Relaxed structures from a DFT study of Cd on Co's site in Co (P63/mmc)

They can include metastable forms and reference structures, such as a clean host or a free molecule. Learned potentials proposed many of the starting structures, and made any amorphous part.

A periodic cell (CdCo95, net moment 160.2 μB), relaxed in RPBE:
96
Lattice="10.0649 0 0 -5.0325 8.7165 0 0 0 12.2159" pbc="T T T"
Co 2.601 1.441 1.013
Co 7.472 1.44 1.013
Cd 0.004 1.454 1.013
Co 5.036 1.454 1.013
Co 3.789 3.639 1.013
Co 6.284 3.639 1.013
Co -1.283 3.71 1.013
Co 1.291 3.71 1.013
Co -2.513 5.812 1.013
Co 0.004 5.831 1.013
Co 2.521 5.812 1.013
Co 5.036 5.8 1.013
Co -3.719 7.928 1.013
Co 3.726 7.928 1.013
Co -1.238 7.982 1.013
Co 1.246 7.982 1.013
Co 2.519 2.906 3.042
Co 7.553 2.906 3.043
Co 5.036 7.266 3.042
Co 1.304 0.704 3.137
Co 3.789 0.724 3.057
Co 6.283 0.723 3.057
Co 8.769 0.703 3.137
Co 5.036 2.906 3.05
Co 0.004 2.955 3.137
Co -1.257 5.098 3.058
Co 1.264 5.098 3.057
Co 3.778 5.086 3.05
Co 6.295 5.086 3.05
Co -2.503 7.257 3.057
Co 0.004 7.265 3.061
Co 2.511 7.257 3.057
Co 0.004 1.454 5.115
Co 2.529 1.459 5.093
Co 5.036 1.456 5.091
Co 7.543 1.459 5.093
Co -1.263 3.639 5.093
Co 1.27 3.639 5.093
Co 3.779 3.634 5.084
Co 6.293 3.634 5.084
Co -2.515 5.811 5.09
Co 0.003 5.813 5.094
Co 2.522 5.811 5.091
Co 5.036 5.81 5.084
Co -3.77 7.981 5.093
Co -1.254 7.991 5.094
Co 1.261 7.991 5.094
Co 3.777 7.981 5.093
Co 1.268 0.724 7.121
Co 3.783 0.724 7.12
Co 6.289 0.724 7.121
Co 8.803 0.724 7.121
Co 0.003 2.915 7.121
Co 2.522 2.908 7.12
Co 5.036 2.907 7.12
Co 7.55 2.908 7.121
Co -1.254 5.092 7.121
Co 1.261 5.092 7.12
Co 3.779 5.085 7.12
Co 6.293 5.085 7.121
Co -2.507 7.263 7.121
Co 0.003 7.265 7.12
Co 2.514 7.263 7.121
Co 5.036 7.262 7.121
Co 0.004 1.454 9.127
Co 2.529 1.459 9.149
Co 7.543 1.459 9.149
Co -1.263 3.639 9.148
Co 1.27 3.639 9.149
Co 0.003 5.813 9.147
Co -3.77 7.981 9.149
Co -1.254 7.991 9.148
Co 1.261 7.991 9.148
Co 3.777 7.981 9.149
Co 5.036 1.456 9.152
Co 3.78 3.634 9.158
Co 6.293 3.634 9.158
Co -2.515 5.811 9.151
Co 2.522 5.811 9.151
Co 5.036 5.811 9.158
Co 1.303 0.704 11.104
Co 8.769 0.704 11.104
Co 0.004 2.955 11.104
Co 3.79 0.724 11.183
Co 6.283 0.724 11.184
Co 2.519 2.906 11.199
Co 5.036 2.906 11.191
Co 7.553 2.906 11.199
Co -1.257 5.098 11.184
Co 1.264 5.098 11.184
Co 3.778 5.086 11.191
Co 6.295 5.086 11.191
Co -2.503 7.257 11.184
Co 0.004 7.265 11.18
Co 2.511 7.257 11.184
Co 5.036 7.266 11.199

A periodic cell (CdCo95, net moment 155.2 μB), relaxed in RPBE:
96
Lattice="10.0649 0 0 -5.0325 8.7165 0 0 0 12.2159" pbc="T T T"
Co 2.597 1.44 1.018
Co 7.468 1.44 1.018
Cd 0 1.453 1.018
Co 5.032 1.453 1.018
Co 3.784 3.637 1.018
Co 6.281 3.637 1.018
Co -1.288 3.708 1.018
Co 1.288 3.708 1.018
Co -2.516 5.811 1.018
Co 0 5.828 1.018
Co 2.516 5.811 1.018
Co 5.032 5.8 1.018
Co -3.723 7.926 1.018
Co 3.723 7.926 1.018
Co -1.243 7.982 1.018
Co 1.243 7.982 1.018
Co 2.515 2.905 3.049
Co 7.55 2.905 3.049
Co 5.032 7.266 3.049
Co 1.3 0.702 3.144
Co 3.786 0.723 3.063
Co 6.279 0.723 3.063
Co 8.765 0.702 3.144
Co 5.032 2.905 3.056
Co 0 2.954 3.144
Co -1.261 5.096 3.063
Co 1.261 5.096 3.063
Co 3.774 5.085 3.056
Co 6.291 5.085 3.056
Co -2.508 7.256 3.063
Co 0 7.264 3.064
Co 2.508 7.256 3.063
Co 0 1.453 5.117
Co 2.526 1.457 5.1
Co 5.032 1.455 5.095
Co 7.539 1.457 5.1
Co -1.266 3.638 5.1
Co 1.266 3.638 5.1
Co 3.775 3.633 5.089
Co 6.289 3.633 5.089
Co -2.518 5.81 5.095
Co 0 5.812 5.099
Co 2.518 5.81 5.095
Co 5.032 5.81 5.089
Co -3.773 7.98 5.1
Co -1.257 7.99 5.099
Co 1.257 7.99 5.099
Co 3.773 7.98 5.1
Co 1.264 0.723 7.126
Co 3.779 0.722 7.126
Co 6.286 0.722 7.126
Co 8.801 0.723 7.126
Co 0 2.913 7.126
Co 2.519 2.907 7.126
Co 5.032 2.906 7.126
Co 7.546 2.907 7.126
Co -1.257 5.091 7.126
Co 1.257 5.091 7.126
Co 3.775 5.084 7.126
Co 6.29 5.084 7.126
Co -2.51 7.262 7.126
Co 0 7.264 7.126
Co 2.51 7.262 7.126
Co 5.032 7.261 7.126
Co 0 1.453 9.135
Co 2.526 1.457 9.151
Co 5.032 1.455 9.156
Co 7.539 1.457 9.151
Co -1.266 3.638 9.151
Co 1.266 3.638 9.151
Co 3.775 3.633 9.163
Co 6.289 3.633 9.163
Co -2.518 5.81 9.156
Co 0 5.812 9.153
Co 2.518 5.81 9.156
Co 5.032 5.81 9.163
Co -3.773 7.98 9.151
Co -1.257 7.99 9.153
Co 1.257 7.99 9.153
Co 3.773 7.98 9.151
Co 1.3 0.702 11.108
Co 8.765 0.702 11.108
Co 0 2.954 11.108
Co 3.786 0.723 11.189
Co 6.279 0.723 11.189
Co 2.515 2.905 11.203
Co 5.032 2.905 11.196
Co 7.55 2.905 11.203
Co -1.261 5.096 11.189
Co 1.261 5.096 11.189
Co 3.774 5.085 11.196
Co 6.291 5.085 11.196
Co -2.508 7.256 11.189
Co 0 7.264 11.188
Co 2.508 7.256 11.189
Co 5.032 7.266 11.203

A periodic cell (CdCo95, net moment 148.6 μB), relaxed in PBEsol:
96
Lattice="9.825 0 0 -4.9125 8.5087 0 0 0 11.9028" pbc="T T T"
Cd 0 1.418 0.992
Co 2.531 1.408 0.992
Co 4.912 1.417 0.992
Co 7.294 1.408 0.992
Co 3.692 3.55 0.992
Co 6.133 3.55 0.992
Co -1.257 3.615 0.992
Co 1.257 3.615 0.992
Co -2.455 5.673 0.992
Co 0 5.686 0.992
Co 2.455 5.673 0.992
Co 4.912 5.663 0.992
Co -3.638 7.74 0.992
Co 3.638 7.74 0.992
Co -1.216 7.793 0.992
Co 1.216 7.793 0.992
Co 3.695 0.706 2.984
Co 6.13 0.706 2.984
Co 2.455 2.835 2.972
Co 4.912 2.836 2.978
Co 7.37 2.835 2.972
Co -1.231 4.974 2.984
Co 1.231 4.974 2.984
Co 3.684 4.964 2.978
Co 6.141 4.964 2.978
Co -2.449 7.083 2.984
Co 0 7.091 2.983
Co 2.449 7.083 2.984
Co 4.912 7.093 2.972
Co 1.268 0.686 3.06
Co 8.557 0.686 3.06
Co 0 2.882 3.06
Co 0 1.418 4.979
Co 2.466 1.421 4.972
Co 4.912 1.421 4.965
Co 7.359 1.421 4.972
Co 3.685 3.546 4.958
Co 6.14 3.546 4.958
Co -1.235 3.552 4.972
Co 1.235 3.552 4.972
Co -2.458 5.671 4.965
Co 0 5.674 4.967
Co 2.458 5.671 4.965
Co 4.912 5.671 4.958
Co -3.682 7.79 4.972
Co -1.227 7.799 4.967
Co 1.227 7.799 4.967
Co 3.682 7.79 4.972
Co 1.233 0.706 6.943
Co 3.688 0.705 6.943
Co 6.137 0.705 6.943
Co 8.592 0.706 6.943
Co 0 2.842 6.943
Co 2.458 2.837 6.943
Co 4.912 2.837 6.943
Co 7.367 2.837 6.943
Co -1.227 4.969 6.943
Co 1.227 4.969 6.943
Co 3.685 4.963 6.943
Co 6.14 4.963 6.943
Co -2.451 7.089 6.943
Co 0 7.091 6.943
Co 2.451 7.089 6.943
Co 4.912 7.088 6.943
Co 0 1.418 8.908
Co 2.466 1.421 8.915
Co 4.912 1.421 8.922
Co 7.359 1.421 8.915
Co 3.685 3.546 8.928
Co 6.14 3.546 8.928
Co -1.235 3.552 8.915
Co 1.235 3.552 8.915
Co -2.458 5.671 8.922
Co 0 5.674 8.92
Co 2.458 5.671 8.922
Co 4.912 5.671 8.928
Co -3.682 7.79 8.915
Co -1.227 7.799 8.92
Co 1.227 7.799 8.92
Co 3.682 7.79 8.915
Co 1.268 0.686 10.827
Co 8.557 0.686 10.827
Co 0 2.882 10.827
Co 3.695 0.706 10.902
Co 6.13 0.706 10.902
Co 2.455 2.835 10.915
Co 4.912 2.836 10.908
Co 7.37 2.835 10.915
Co -1.231 4.974 10.902
Co 1.231 4.974 10.902
Co 3.684 4.964 10.908
Co 6.141 4.964 10.908
Co -2.449 7.083 10.902
Co 0 7.091 10.903
Co 2.449 7.083 10.902
Co 4.912 7.093 10.915
